Relaxed structures: Cmcm ScGe(010) on Im-3 IrP3(110)

6 cells of ScGe(010) on 2 of IrP3(110), with [100] along [001]; the film is strained by +0.6% and +0.0% in the plane and +0.0% along its normal. The learned potential PET-MAD placed the film on the substrate, for up to three pairs of terminations. DFT then relaxed up to 6 Å on each side of the interface, with the rest of the substrate held and the rest of the film rigid, and the same atoms of each slab alone.

The interface (36 Ge, 32 Ir, 96 P and 36 Sc atoms), relaxed in r2SCAN+rVV10:
200
Lattice="4.63 6.5479 0 -9.2601 6.5479 0 0 0 50.4" pbc="T T F"
Ir -5.734 6.607 6.979
Ir 1.211 6.607 6.979
P -6.832 8.446 7.518
P 0.113 8.446 7.518
P -2.92 3.401 7.592
P -5.235 9.949 7.592
P -6.838 4.897 7.91
P 0.107 4.897 7.91
P -1.164 2.177 8.787
P -4.564 6.794 8.795
P 2.382 6.794 8.795
P -3.479 8.725 8.787
P -8.208 5.834 9.448
P -1.263 5.834 9.448
Ir 1.155 1.664 9.505
Ir -3.417 4.891 9.545
Ir -1.16 8.212 9.505
Ir -5.732 11.438 9.545
P -5.569 3.976 9.584
P 1.376 3.976 9.584
P -6.005 7.76 10.402
P 0.941 7.76 10.402
P -2.391 3.036 10.454
P -4.706 9.584 10.454
P -6.896 4.879 11.142
P 0.049 4.879 11.142
P 0.033 1.418 11.571
P -3.629 6.042 11.572
P 3.316 6.042 11.572
P -2.282 7.966 11.571
Ir -1.157 3.274 12.382
Ir -5.788 6.548 12.382
Ir 1.157 6.548 12.382
Ir -3.473 9.822 12.382
P -2.346 5.139 13.171
P -7.942 7.047 13.171
P -0.997 7.047 13.171
P -4.661 11.686 13.171
P -2.346 1.659 13.603
P -4.661 8.207 13.603
P 0.031 3.523 14.391
P -5.627 5.344 14.391
P 1.318 5.344 14.391
P -2.284 10.071 14.391
Ir 1.157 1.637 15.218
P -3.633 2.569 15.18
Ir -3.473 4.911 15.218
Ir 3.473 4.911 15.218
Ir -1.157 8.185 15.218
P -5.948 9.117 15.18
P -0.997 0.705 15.255
P -3.312 7.253 15.255
P -1.318 4.478 16.044
P -6.976 6.298 16.044
P -0.031 6.298 16.044
P -3.633 11.025 16.044
P -2.284 1.615 16.832
P -4.599 8.163 16.832
P 0.997 2.775 17.264
P -4.599 4.683 17.264
P 2.346 4.683 17.264
P -1.318 9.323 17.264
Ir -1.157 3.274 18.053
Ir -5.788 6.548 18.053
Ir 1.157 6.548 18.053
Ir -3.473 9.822 18.053
P -3.312 3.773 18.841
P -6.976 8.412 18.841
P -0.031 8.412 18.841
P -5.627 10.321 18.841
P -6.976 4.933 19.273
P -0.031 4.933 19.273
P -0.997 2.07 20.062
P -4.599 6.797 20.062
P 2.346 6.797 20.062
P -3.312 8.618 20.062
Ir 1.157 1.637 20.888
P -5.627 3.979 20.926
P 1.318 3.979 20.926
Ir -3.473 4.911 20.888
Ir 3.473 4.911 20.888
P -8.264 5.843 20.851
P -1.318 5.843 20.851
Ir -1.157 8.185 20.888
P -2.346 3.025 21.714
P -5.949 7.751 21.714
P 0.997 7.751 21.714
P -4.661 9.572 21.714
P -6.914 4.889 22.503
P 0.031 4.889 22.503
P 0.031 1.409 22.935
P -3.633 6.049 22.935
P 3.312 6.049 22.935
P -2.284 7.957 22.935
Ir -1.151 3.274 23.739
Ir -5.784 6.547 23.691
Ir -3.472 9.814 23.709
Ir 1.149 6.548 23.756
P -2.337 5.139 24.547
P -7.939 7.05 24.508
P -4.675 11.681 24.501
P -0.997 7.047 24.563
P -2.368 1.676 24.953
P -4.689 8.225 24.954
P -5.567 5.293 25.596
P -2.218 10.015 25.648
P 0.055 3.475 25.781
P 1.33 5.331 25.842
P -3.653 2.613 26.529
P -5.99 9.158 26.548
Ir -5.734 11.499 26.541
P -1.031 0.741 26.599
Ir -3.497 4.954 26.574
P -3.343 7.311 26.626
Ir -8.078 8.126 26.576
Ir -1.159 8.188 26.602
P -3.539 11.024 27.191
P -6.79 6.168 27.253
P -1.321 4.451 27.425
P -0.031 6.267 27.513
P -2.352 1.746 28.141
P -4.627 8.29 28.192
P -5.046 5.006 28.45
P -1.343 9.533 28.625
P 0.975 2.15 28.864
P -5.597 11.438 29.018
Ir -3.609 10.046 29.247
Ir -1.013 3.189 29.351
Sc -0.263 5.545 30.306
Sc -8.875 6.532 30.501
Sc -3.721 7.361 30.63
Sc -6.566 9.552 30.577
Sc 1.692 8.411 30.729
Sc -5.784 4.206 30.875
Ge -2.886 4.6 31.018
Ge 2.285 5.805 31.229
Ge -6.278 6.903 31.399
Ge -0.925 7.971 31.375
Ge -0.166 2.691 31.573
Ge -3.855 10.169 31.615
Ge -4.714 5.811 33.088
Ge 0.654 6.893 33.101
Ge -7.812 8.005 33.13
Ge -5.513 11.288 33.095
Ge -1.71 3.671 33.186
Ge -2.391 9.055 33.228
Sc -2.03 6.33 33.548
Sc -1.289 0.915 33.568
Sc -4.327 3.079 33.561
Sc 1.056 4.21 33.573
Sc -7.409 5.299 33.633
Sc -5.124 8.521 33.623
Sc -1.675 3.656 35.874
Sc -4.762 5.838 35.874
Sc 0.64 6.929 35.874
Sc -7.848 8.021 35.874
Sc -2.447 9.112 35.874
Sc -5.533 11.295 35.874
Ge -1.289 0.927 36.346
Ge -4.376 3.11 36.346
Ge 1.026 4.201 36.346
Ge -7.463 5.293 36.346
Ge -2.061 6.384 36.346
Ge -5.148 8.566 36.346
Ge -2.833 2.019 38.152
Ge -5.919 4.201 38.152
Ge -0.518 5.293 38.152
Ge -9.006 6.384 38.152
Ge -3.604 7.475 38.152
Ge -6.691 9.658 38.152
Sc -0.132 2.564 38.624
Sc -3.218 4.747 38.624
Sc 2.183 5.838 38.624
Sc -6.305 6.929 38.624
Sc -0.903 8.021 38.624
Sc -3.99 10.203 38.624
Sc -2.832 2.019 40.894
Sc -5.919 4.202 40.894
Sc -0.518 5.293 40.894
Sc -9.006 6.385 40.894
Sc -3.604 7.476 40.894
Sc -6.691 9.658 40.894
Ge -0.133 2.565 41.367
Ge -3.219 4.748 41.367
Ge 2.182 5.839 41.367
Ge -6.306 6.93 41.367
Ge -0.904 8.022 41.367
Ge -3.991 10.204 41.367
Ge -1.673 3.66 43.268
Ge -4.76 5.843 43.268
Ge 0.642 6.934 43.268
Ge -7.847 8.025 43.268
Ge -2.445 9.117 43.268
Ge -5.532 11.299 43.268
Sc -1.288 0.932 43.5
Sc -4.375 3.114 43.5
Sc 1.027 4.205 43.5
Sc -7.462 5.297 43.5
Sc -2.06 6.388 43.5
Sc -5.147 8.571 43.5

The strained slab of Cmcm ScGe(010) alone (36 Ge and 36 Sc atoms), relaxed in r2SCAN+rVV10:
72
Lattice="4.63 6.5479 0 -9.2601 6.5479 0 0 0 25.6" pbc="T T F"
Sc -0.509 5.269 6.538
Sc -3.595 7.452 6.538
Sc 1.806 8.543 6.538
Sc -6.682 9.635 6.538
Sc -1.28 10.726 6.538
Sc -4.367 12.909 6.538
Ge -0.123 2.541 6.753
Ge -3.209 4.724 6.753
Ge 2.192 5.815 6.753
Ge -6.296 6.907 6.753
Ge -0.894 7.998 6.753
Ge -3.981 10.181 6.753
Ge -1.667 3.632 8.678
Ge -4.753 5.814 8.678
Ge 0.648 6.906 8.678
Ge -7.84 7.997 8.678
Ge -2.438 9.088 8.678
Ge -5.525 11.271 8.678
Sc 1.034 4.177 9.142
Sc -2.052 6.36 9.142
Sc 3.349 7.451 9.142
Sc -5.139 8.543 9.142
Sc 0.263 9.634 9.142
Sc -2.824 11.816 9.142
Sc -1.668 3.631 11.425
Sc -4.754 5.814 11.425
Sc 0.647 6.905 11.425
Sc -7.841 7.996 11.425
Sc -2.439 9.088 11.425
Sc -5.526 11.27 11.425
Ge 1.033 4.177 11.897
Ge -2.053 6.359 11.897
Ge 3.348 7.451 11.897
Ge -5.14 8.542 11.897
Ge 0.262 9.633 11.897
Ge -2.825 11.816 11.897
Ge -0.51 5.268 13.703
Ge -3.597 7.451 13.703
Ge 1.805 8.542 13.703
Ge -6.684 9.633 13.703
Ge -1.282 10.725 13.703
Ge -4.369 12.907 13.703
Sc -0.124 2.54 14.175
Sc -3.211 4.723 14.175
Sc 2.191 5.814 14.175
Sc -6.298 6.905 14.175
Sc -0.896 7.996 14.175
Sc -3.983 10.179 14.175
Sc -0.51 5.269 16.445
Sc -3.597 7.451 16.445
Sc 1.805 8.543 16.445
Sc -6.684 9.634 16.445
Sc -1.282 10.725 16.445
Sc -4.368 12.908 16.445
Ge -0.125 2.541 16.918
Ge -3.212 4.723 16.918
Ge 2.19 5.814 16.918
Ge -6.299 6.906 16.918
Ge -0.897 7.997 16.918
Ge -3.984 10.18 16.918
Ge -1.666 3.635 18.819
Ge -4.752 5.818 18.819
Ge 0.649 6.909 18.819
Ge -7.839 8.001 18.819
Ge -2.438 9.092 18.819
Ge -5.524 11.275 18.819
Sc -1.281 0.907 19.051
Sc -4.368 3.09 19.051
Sc 1.034 4.181 19.051
Sc -7.454 5.272 19.051
Sc -2.053 6.364 19.051
Sc -5.139 8.546 19.051
